Relaxed surfaces of SrHf15O31 (P1)

Miller indices refer to the conventional cell with roughly a = 6.8 Å, b = 7.9 Å, c = 10.3 Å, alpha = 90.0°, beta = 90.1°, gamma = 92.0°. A slab's termination, or an adsorbate's site, needn't be the most stable one. Unless it was free, the lattice is the bulk crystal's, which may come from another functional.

A (11-2) slab (45 Hf, 93 O and 3 Sr atoms), relaxed in r2SCAN with the first 47 atoms held:
141
Lattice="10.6786 0 0 1.5393 14.5248 0 0 0 25.0523" pbc="T T F"
O 8.323 14.016 11.34
O 2.171 6.925 11.432
O 4.869 6.868 11.413
O 10.228 6.928 11.371
O 5.654 14.195 11.418
O 7.56 6.857 11.452
O 10.648 3.986 11.598
O 6.018 11.226 11.589
O 11.367 11.197 11.616
O 10.874 14.179 11.645
Hf 2.653 1.413 11.685
Hf 7.996 1.35 11.691
Hf 8.738 8.632 11.693
Hf 3.437 8.704 11.715
O 3.037 14.137 11.651
O 7.958 3.397 11.909
Hf 8.84 5.148 11.865
Hf 3.367 5.342 11.889
Hf 4.256 12.486 11.883
Hf 9.627 12.462 11.869
O 3.313 10.683 12.13
O 2.769 3.43 12.207
O 8.701 10.627 12.16
O 6.284 1.413 12.763
O 0.893 1.675 12.879
Hf 11.381 7.051 13.002
O 7.083 8.871 12.981
O 1.703 8.828 13.055
Hf 6.111 7.072 13.228
Hf 6.825 14.323 13.219
Hf 12.194 14.39 13.224
Hf 6.951 10.912 13.312
Hf 0.853 3.629 13.436
Sr 6.109 3.57 13.41
O 4.426 8.423 13.434
Hf 1.589 10.91 13.422
O 3.597 1.073 13.497
O 8.934 1.215 13.512
O 4.608 5.433 13.511
O 1.977 5.481 13.559
O 7.515 5.562 13.629
O 9.805 8.275 13.574
O 8.136 12.677 13.591
O 10.097 5.403 13.659
O 5.446 12.613 13.654
O 10.822 12.612 13.713
O 2.782 12.662 13.69
O 6.759 3.342 7.71
O 3.929 3.415 7.69
O 9.295 3.377 7.821
O 2.353 10.464 7.792
O 9.456 14.331 7.827
O 1.45 3.307 7.932
O 4.874 10.602 7.912
O 10.181 10.652 7.871
O 3.352 14.279 7.897
O 10.373 7.641 7.998
O 7.682 10.598 7.962
O 4.467 0.58 8.097
O 5.049 7.535 8.109
O 2.445 7.028 8.221
O 7.779 7.062 8.248
Hf 3.503 12.186 8.184
Hf 8.937 12.287 8.171
Hf 2.707 1.577 8.328
Hf 7.997 1.796 8.256
Hf 2.619 4.979 8.31
Hf 7.954 5.04 8.265
Hf 3.582 8.888 8.382
Hf 8.871 8.928 8.387
Hf 5.253 3.382 9.135
O 7.221 12.693 9.181
Hf 10.666 3.456 9.532
O 6.33 5.149 9.458
O 1.013 5.27 9.451
Hf 11.502 10.708 9.511
Hf 6.169 10.837 9.486
O 2.036 12.261 9.458
Hf 11.453 7.324 9.588
O 6.578 1.744 9.747
Hf 6.118 7.307 9.745
Sr 12.148 14.428 9.683
Hf 5.3 0.059 9.844
O 9.071 4.926 9.805
O 9.92 12.223 9.816
O 4.616 12.282 9.797
O 1.387 1.832 9.936
O 9.187 1.847 9.862
O 3.773 4.738 9.901
O 2.044 9.009 9.902
O 7.381 9.036 9.957
O 3.973 1.94 10.089
O 4.73 9.144 10.084
O 10.025 9.118 10.06
O 10.935 10.431 14.932
O 2.248 3.224 15.034
O 10.282 3.176 15.028
O 5.661 10.416 14.976
O 2.948 10.438 15.081
O 8.272 10.55 15.144
O 5.301 0.236 15.198
O 10.603 0.217 15.209
O 5.902 7.348 15.189
O 7.677 3.298 15.292
O 4.851 3.252 15.38
Hf 4.206 12.153 15.422
Hf 8.951 5.007 15.453
Hf 9.593 12.201 15.475
Hf 3.633 5.051 15.586
Hf 9.43 8.869 15.583
Hf 3.63 1.539 15.652
Hf 8.94 1.559 15.651
O 3.134 6.991 15.672
O 8.611 7.004 15.688
Hf 4.148 8.719 15.682
O 4.177 14.2 15.723
O 9.519 14.249 15.761
Hf 1.476 10.501 16.647
Hf 0.955 3.341 16.67
Hf 6.74 10.583 16.694
Hf 0.976 0.004 16.807
Hf 6.288 3.455 16.804
O 10.473 5.038 16.778
Hf 6.88 7.136 16.827
O 10.903 8.764 16.848
O 2.517 12.467 16.769
O 7.854 12.499 16.845
Hf 6.295 0.05 16.861
O 5.157 5.277 16.883
O 2.179 1.666 17.137
O 2.413 4.674 17.15
O 7.598 5.122 17.099
O 8.004 8.917 17.138
O 10.586 11.735 17.086
O 5.22 11.787 17.076
O 7.491 1.726 17.217
O 10.331 1.678 17.217
O 5.548 8.787 17.192
O 4.975 1.592 17.301
O 2.82 9.145 17.266
Sr 1.586 6.961 17.549

A (110) slab (45 Hf, 93 O and 3 Sr atoms), relaxed in r2SCAN with the first 62 atoms held:
141
Lattice="10.3646 0 0 -0.0084 10.6786 0 0 0 30.3098" pbc="T T F"
O 9.235 8.968 12.015
O 3.205 0.876 12.311
O 8.484 0.976 12.298
O 4.044 3.599 12.307
O 9.345 3.68 12.281
O 3.404 6.255 12.316
O 3.957 8.979 12.33
O 8.571 6.317 12.409
O 0.885 7.295 12.8
O 0.702 1.805 13.036
O 5.871 1.983 12.956
O 1.525 4.606 12.993
O 6.697 4.666 12.97
O 5.928 7.37 12.974
O 6.653 9.995 12.97
Hf 7.382 1.057 14.038
Hf 5.264 3.732 13.977
Hf 2.162 6.414 13.999
Sr 10.317 9.144 13.99
Hf 10.344 3.721 14.05
Hf 7.386 6.428 14.065
Hf 5.181 9.093 14.053
Hf 2.288 1.209 14.152
O 8.86 2.362 14.752
O 3.734 2.405 14.939
O 3.777 5.027 14.897
O 8.93 5.032 14.934
O 3.668 7.696 14.905
O 3.701 10.386 14.885
O 8.723 7.649 15.059
O 8.755 10.49 15.084
O 6.325 2.548 15.415
O 1.213 2.597 15.439
O 6.233 5.238 15.415
O 1.206 10.645 15.371
O 1.085 5.156 15.455
O 1.217 7.738 15.545
O 6.241 7.902 15.475
O 6.187 10.54 15.456
Hf 2.721 3.874 16.145
Hf 9.938 1.151 16.308
Hf 7.757 3.859 16.306
Hf 4.763 6.518 16.323
Hf 9.982 6.495 16.347
Hf 2.573 9.143 16.32
Hf 4.804 1.14 16.389
Hf 7.797 9.17 16.357
O 9.227 2.863 17.115
O 3.397 0.15 17.416
O 3.949 2.874 17.43
O 3.189 5.45 17.411
O 8.468 5.549 17.399
O 4.028 8.173 17.408
O 9.329 8.254 17.382
O 8.564 0.212 17.509
O 0.877 1.19 17.901
O 5.921 1.265 18.075
O 6.646 3.891 18.07
O 0.686 6.379 18.136
O 5.855 6.556 18.056
O 1.509 9.179 18.093
O 6.681 9.24 18.071
O 1.758 3.379 7.712
O 6 8.256 7.946
O 6.729 0.27 7.975
O 1.032 0.543 8.046
O 5.976 2.938 8.022
O 6.729 5.56 8.045
O 1.08 8.222 7.985
Sr 10.214 4.511 8.498
Hf 2.123 2.023 8.924
Hf 5.462 9.849 8.928
Hf 7.207 1.864 9.09
Hf 5.384 4.524 9.057
Hf 7.252 7.187 9.064
Hf 0.148 9.842 9.1
Hf 2.226 7.326 9.222
O 8.945 8.408 9.477
O 3.751 0.479 9.643
O 3.716 5.804 9.668
O 8.947 0.445 9.821
O 8.771 3.057 9.822
O 3.774 8.533 9.796
O 3.711 3.164 9.87
O 8.817 5.886 9.948
O 1.128 5.976 10.23
O 6.202 0.678 10.448
O 1.152 3.133 10.389
O 6.374 8.687 10.424
O 6.304 3.347 10.512
O 6.215 6.009 10.494
O 1.275 8.632 10.495
O 1.061 0.426 10.628
Hf 2.788 10.017 11.025
Hf 9.989 1.895 11.245
Hf 2.57 4.566 11.189
Hf 9.933 7.22 11.216
Hf 4.723 1.956 11.286
Hf 7.879 4.603 11.276
Hf 4.79 7.278 11.337
Hf 7.794 10.001 11.257
Hf 2.136 0.282 19.126
Sr 0.062 3.075 19.065
Hf 5.257 8.302 19.124
Hf 7.355 0.3 19.163
Hf 5.221 2.978 19.155
Hf 7.324 5.633 19.152
Hf 0.041 8.295 19.16
Hf 2.212 5.783 19.3
O 3.683 1.563 19.88
O 3.648 4.232 19.866
O 8.859 6.922 19.907
O 3.743 9.567 19.92
O 8.913 9.559 19.905
O 8.781 1.539 19.996
O 8.75 4.348 20.049
O 3.715 6.936 19.956
O 6.357 7.119 20.547
O 1.039 9.762 20.548
O 6.307 1.79 20.586
O 6.152 4.446 20.585
O 1.146 4.595 20.622
O 1.207 7.185 20.584
O 6.239 9.784 20.581
O 1.266 1.659 20.732
Hf 4.648 0.418 21.322
Hf 9.844 0.446 21.358
Hf 2.763 3.028 21.356
Hf 7.938 3.061 21.42
Hf 4.638 5.738 21.417
Hf 9.759 5.7 21.392
Hf 7.965 8.427 21.355
Hf 2.792 8.466 21.391
O 4.076 2.005 22.355
O 9.236 2.001 22.417
O 3.397 4.64 22.389
O 9.183 7.305 22.385
O 4.056 7.352 22.402
O 3.379 10.039 22.394
O 8.579 9.994 22.376
O 8.573 4.616 22.497

A (2-10) slab (60 Hf, 124 O and 4 Sr atoms), relaxed in r2SCAN with the first 72 atoms held:
188
Lattice="10.3646 0 0 0.0311 17.1008 0 0 0 28.6267" pbc="T T F"
O 8.794 6.9 11.921
O 1.548 3.622 12.091
O 6.72 3.669 12.136
O 6.227 6.59 12.132
Hf 4.81 11.308 12.105
Hf 10.029 11.275 12.095
O 1.245 6.713 12.187
O 9.282 16.256 12.373
O 3.715 13.102 12.525
O 4.004 15.979 12.523
Hf 7.413 8.392 12.568
O 8.77 12.943 12.553
Hf 2.745 0.475 12.844
Hf 2.319 8.358 12.755
O 0.733 9.623 12.79
O 1.264 12.549 12.849
Hf 7.781 0.325 12.903
O 5.902 9.774 12.913
O 6.288 12.685 12.964
O 3.801 2.106 13.319
O 8.953 2.076 13.339
O 3.428 4.965 13.265
O 8.595 4.909 13.362
Hf 5.228 14.489 13.396
Sr 10.364 14.567 13.412
O 1.109 1.665 13.684
O 6.257 1.737 13.739
Hf 4.835 6.325 13.692
Hf 9.969 6.403 13.666
O 6.7 15.861 13.719
O 8.891 8.336 14.055
O 4.075 11.076 14.07
O 9.376 11.135 14.131
Hf 2.185 3.529 14.159
Hf 7.409 3.477 14.201
O 3.765 8.188 14.177
O 0.908 4.995 14.412
O 6.356 7.826 14.517
Hf 2.62 12.482 14.452
Hf 7.844 12.461 14.492
O 5.952 4.873 14.557
O 1.244 7.827 14.572
O 3.213 0.046 14.82
O 8.492 0.102 14.903
Hf 5.295 9.642 14.934
O 3.748 14.321 14.923
Hf 10.375 9.571 14.957
O 8.802 14.19 15.106
Hf 4.787 1.497 15.29
Hf 10.006 1.464 15.28
O 1.556 10.912 15.276
O 6.728 10.959 15.321
O 6.234 13.88 15.317
O 1.253 14.003 15.372
O 9.258 6.445 15.558
O 8.747 3.132 15.737
O 3.692 3.291 15.71
O 3.98 6.168 15.708
Hf 7.421 15.682 15.753
Hf 2.326 15.648 15.94
O 1.241 2.737 16.034
Hf 2.752 7.765 16.029
O 0.741 16.913 15.975
O 6.264 2.873 16.149
Hf 7.789 7.614 16.088
O 5.91 17.063 16.098
O 3.808 9.396 16.504
O 8.961 9.365 16.524
O 8.602 12.199 16.547
O 3.436 12.254 16.45
Hf 5.204 4.677 16.58
Sr 10.34 4.756 16.597
O 4.109 13.626 7.556
O 9.36 13.387 7.783
O 1.591 10.645 8.152
O 6.3 10.904 8.185
O 3.404 2.584 8.449
O 8.596 2.582 8.385
Hf 2.837 14.917 8.437
Hf 8.234 14.906 8.432
O 9.288 9.966 8.702
Hf 10.375 11.838 8.707
Hf 5.268 12.465 8.694
O 3.883 16.678 8.73
O 9.113 16.706 8.651
O 1.519 13.456 9.032
O 6.739 13.701 9.048
O 6.598 16.448 9.027
O 1.39 16.478 8.961
Hf 4.678 3.941 9.196
Hf 9.882 3.935 9.208
Hf 7.664 1.131 9.34
O 3.859 8.582 9.336
Hf 2.451 1.108 9.41
O 8.728 5.582 9.407
O 3.665 5.72 9.495
Hf 2.756 10.174 9.64
O 0.816 2.373 9.74
O 6.033 2.475 9.735
Hf 7.589 10.246 9.654
O 1.028 5.265 9.781
O 6.144 5.428 9.804
Sr 10.067 7.426 9.876
O 3.828 11.8 10.045
O 3.708 14.528 10.143
Hf 5.044 7.154 10.231
O 8.906 11.957 10.225
O 6.706 8.496 10.338
O 8.849 14.697 10.268
Hf 5.052 16.244 10.403
Hf 10.217 16.308 10.439
O 1.092 11.398 10.563
O 6.277 11.665 10.656
O 8.944 1.014 10.862
O 3.784 0.907 10.978
O 4 3.676 10.992
O 9.214 3.706 11.035
Hf 2.187 13.286 11.011
Hf 7.448 13.324 11.092
Hf 2.468 5.248 11.188
Hf 7.735 5.231 11.206
O 1.116 14.878 11.326
O 1.258 0.513 11.402
O 6.365 0.521 11.39
O 6.05 14.74 11.441
O 8.522 9.848 11.647
O 3.239 9.881 11.706
Hf 0.082 2.248 11.797
Hf 5.332 2.301 11.768
O 3.746 7.051 11.803
Hf 4.833 13.65 16.693
O 1.142 8.905 16.837
O 6.68 6.057 16.928
O 6.311 9.02 16.949
Hf 9.976 13.635 16.947
O 3.9 1.203 17.229
O 9.18 1.216 17.304
O 8.838 15.517 17.303
O 3.721 15.314 17.421
Hf 7.562 10.688 17.486
Hf 2.218 10.786 17.453
Hf 2.572 2.689 17.557
Hf 7.791 2.662 17.585
O 0.93 12.321 17.746
O 5.966 12.294 17.686
O 6.289 15.074 17.656
O 1.175 15.189 17.784
O 3.66 4.433 18.035
O 3.36 7.338 18.066
O 8.601 7.341 18.129
Hf 5.153 16.858 18.148
O 8.746 4.317 18.187
Hf 10.16 16.787 18.254
O 1.225 1.26 18.439
Hf 10.237 8.675 18.419
O 6.403 1.338 18.467
Hf 4.981 8.822 18.465
O 6.161 4.18 18.613
O 1.17 4.269 18.754
O 8.896 10.205 18.919
O 3.798 10.564 18.855
O 9.233 13.68 18.929
Hf 7.412 6.002 18.976
O 1.192 10.023 19.117
Hf 2.47 5.876 19.171
O 0.866 7.065 19.241
Hf 7.599 14.84 19.218
Hf 2.596 15.116 19.233
O 6.265 10.284 19.267
O 5.943 7.314 19.393
Hf 5.249 12.035 19.484
O 3.663 13.441 19.516
O 3.298 2.379 19.632
O 3.592 16.771 19.564
O 8.506 2.312 19.686
O 8.715 16.595 19.728
Hf 9.792 3.835 19.929
Sr 10.264 11.793 19.914
O 6.183 16.354 19.931
Hf 4.745 3.665 19.978
O 6.625 13.356 20.165
O 1.127 16.291 20.155
Hf 7.117 1.001 20.27
Hf 1.861 1.103 20.263
O 8.593 5.27 20.527
O 3.647 5.189 20.623
O 0.627 2.45 20.966
O 5.864 2.366 21.039

A (1-10) slab (30 Hf, 62 O and 2 Sr atoms), relaxed in r2SCAN with the first 38 atoms held:
94
Lattice="10.3151 0 0 -0.0236 10.3646 0 0 0 25.8999" pbc="T T F"
O 2.75 3.979 11.016
O 7.891 4.062 10.973
O 7.842 9.363 11.049
Hf 9.606 0.002 11.352
Hf 4.435 5.207 11.385
Hf 9.52 5.286 11.352
Sr 4.353 10.343 11.426
Hf 6.676 2.604 11.771
Hf 1.334 2.748 11.814
Hf 1.484 7.784 11.824
Hf 6.696 7.829 11.803
O 8.426 1.544 12.07
O 3.226 6.677 12.117
O 8.383 6.716 12.127
O 5.069 3.729 12.787
O 10.242 3.801 12.769
O 10.265 8.953 12.779
O 5.239 8.783 12.92
O 0.465 1.11 12.98
O 5.605 6.216 13.024
O 5.517 1.234 13.115
O 0.402 6.258 13.055
O 2.351 3.218 13.561
O 7.507 3.422 13.601
O 2.312 8.497 13.657
O 7.578 8.588 13.676
Hf 9.151 2.183 14.007
Hf 4.023 7.399 13.996
Hf 9.202 7.407 14.031
Hf 4.125 2.305 14.163
Hf 6.342 4.826 14.427
Hf 1.129 10.008 14.436
Hf 6.248 9.959 14.426
Hf 1.112 4.789 14.456
O 2.936 0.717 14.587
O 7.838 0.903 14.701
O 2.819 5.885 14.751
O 7.987 5.946 14.801
O 5.877 0.852 7.914
O 0.805 0.993 7.92
O 0.824 6.108 7.947
O 5.968 6.072 7.937
O 3.191 3.537 8.226
O 8.234 8.607 8.23
O 8.308 3.459 8.254
O 3.195 8.695 8.389
Hf 4.722 2.191 8.838
Hf 9.879 2.211 8.837
Hf 4.754 7.354 8.842
Hf 9.827 7.404 8.769
Hf 7.12 4.829 9.076
Hf 1.995 4.851 9.063
Hf 7.09 10.048 9.063
Hf 1.921 10.086 9.092
O 8.694 0.842 9.51
O 3.331 1.092 9.593
O 3.495 6.054 9.609
O 8.626 6.073 9.565
O 0.184 8.994 9.842
O 0.366 3.788 10.044
O 5.496 3.781 10.013
O 5.654 8.792 9.967
O 6.025 1.316 10.395
O 0.713 1.295 10.495
O 5.901 6.367 10.526
O 0.676 6.454 10.496
O 2.305 9.368 11.038
O 9.939 3.639 15.312
O 4.766 3.777 15.422
O 10.07 8.693 15.362
O 4.647 8.888 15.395
O 0.133 1.156 15.686
O 5.137 6.362 15.778
O 0.051 6.143 15.858
O 5.112 1.287 15.99
O 2.031 4.02 16.241
O 7.004 9.229 16.26
O 1.966 9.314 16.297
O 7.172 3.9 16.378
Hf 3.575 0.009 16.738
Hf 3.522 5.315 16.665
Hf 8.697 5.219 16.76
Hf 0.787 2.657 16.896
Hf 0.984 7.683 16.909
Hf 5.627 2.955 17.019
Hf 5.85 7.913 16.997
Sr 8.988 10.047 17.048
O 2.407 1.496 17.482
O 7.424 6.578 17.497
O 2.618 6.702 17.607
O 9.746 3.781 17.865
O 4.545 4.152 18.004
O 4.68 9.241 17.966
O 10.152 8.32 18.197
